Relaxed structures from a DFT study of F on Te's site in free-standing monolayer 2H-MoTe2

They can include metastable forms and reference structures, such as a clean host or a free molecule. Learned potentials proposed many of the starting structures, and made any amorphous part.

A slab (FMo36Te71, charge -1, net moment 2 μB), relaxed in rev-vdW-DF2:
108
Lattice="21.2289 0 0 -10.6145 18.3848 0 0 0 20" pbc="T T F"
Te 17.622 2.033 8.117
Te -0.049 2.07 8.109
Te -1.795 5.171 8.116
Te 14.124 2.037 8.228
Te 3.54 2.051 8.215
Te 1.778 5.058 8.231
Te 15.912 5.112 8.235
Te -3.548 8.198 8.228
Te 0.006 8.172 8.24
Te -1.766 11.243 8.249
Te -8.852 17.359 8.215
Te -5.3 17.36 8.241
Te 1.764 17.356 8.249
Te 5.31 17.358 8.24
Te 8.893 17.38 8.231
Te 7.073 2.044 8.258
Te 10.606 2.041 8.262
Te 5.308 5.105 8.26
Te 8.841 5.109 8.27
Te 12.373 5.109 8.253
Te 3.54 8.154 8.265
Te 7.076 8.17 8.275
Te 10.609 8.174 8.275
Te 14.145 8.178 8.253
Te -5.311 11.243 8.262
Te 1.777 11.233 8.26
Te 5.313 11.232 8.279
Te 8.846 11.236 8.276
Te 12.379 11.238 8.27
Te -7.079 14.302 8.258
Te -3.536 14.299 8.253
Te 0.003 14.297 8.261
Te 3.544 14.294 8.26
Te 7.092 14.306 8.265
Te 10.616 14.3 8.26
Te -1.767 17.361 8.253
Mo 19.36 3.121 9.849
Mo 3.522 0.008 10.021
Mo 14.15 0.002 10.044
Mo 17.717 0.041 10.002
Mo 0.056 0.08 9.991
Mo 1.727 2.975 9.99
Mo 15.927 3.033 10.009
Mo -3.509 6.139 10.009
Mo -0.023 6.085 10.002
Mo -1.773 9.193 10.044
Mo 5.289 3.058 10.059
Mo 8.839 3.063 10.071
Mo 12.385 3.067 10.059
Mo 3.525 6.096 10.062
Mo 7.068 6.124 10.079
Mo 10.616 6.124 10.076
Mo 14.145 6.132 10.051
Mo 1.769 9.184 10.06
Mo 5.304 9.18 10.081
Mo 8.842 9.195 10.085
Mo 12.387 9.194 10.076
Mo 15.92 9.19 10.059
Mo 0.003 12.25 10.065
Mo -7.079 12.263 10.071
Mo -3.533 12.26 10.064
Mo 3.537 12.257 10.075
Mo 7.086 12.265 10.081
Mo 10.615 12.266 10.079
Mo -8.849 15.341 10.059
Mo -5.304 15.325 10.058
Mo -1.772 15.322 10.064
Mo 1.776 15.321 10.064
Mo 5.315 15.325 10.06
Mo 8.866 15.349 10.062
Mo -3.539 18.38 10.058
Mo 0 18.377 10.064
F 0.271 1.886 11.185
Te 3.483 2.035 11.841
Te 17.771 2.068 11.797
Te -1.751 5.024 11.797
Te 1.71 5.006 11.811
Te 15.951 5.09 11.81
Te -0.01 8.121 11.831
Te -8.866 17.415 11.842
Te 5.346 17.397 11.831
Te 8.903 17.465 11.812
Te 7.06 2.036 11.868
Te 10.619 2.04 11.869
Te 14.178 2.045 11.85
Te 5.288 5.091 11.876
Te 8.843 5.102 11.883
Te 12.397 5.103 11.874
Te -3.527 8.148 11.85
Te 3.519 8.139 11.872
Te 7.07 8.165 11.891
Te 10.618 8.169 11.885
Te 14.162 8.161 11.873
Te -5.303 11.233 11.869
Te -1.767 11.222 11.867
Te 1.766 11.222 11.875
Te 5.307 11.235 11.881
Te 8.848 11.243 11.891
Te 12.387 11.24 11.883
Te -7.079 14.317 11.868
Te -3.54 14.302 11.871
Te 0.002 14.298 11.868
Te 3.548 14.308 11.875
Te 7.094 14.332 11.873
Te 10.619 14.325 11.877
Te -5.332 17.378 11.851
Te -1.772 17.363 11.871
Te 1.782 17.368 11.867
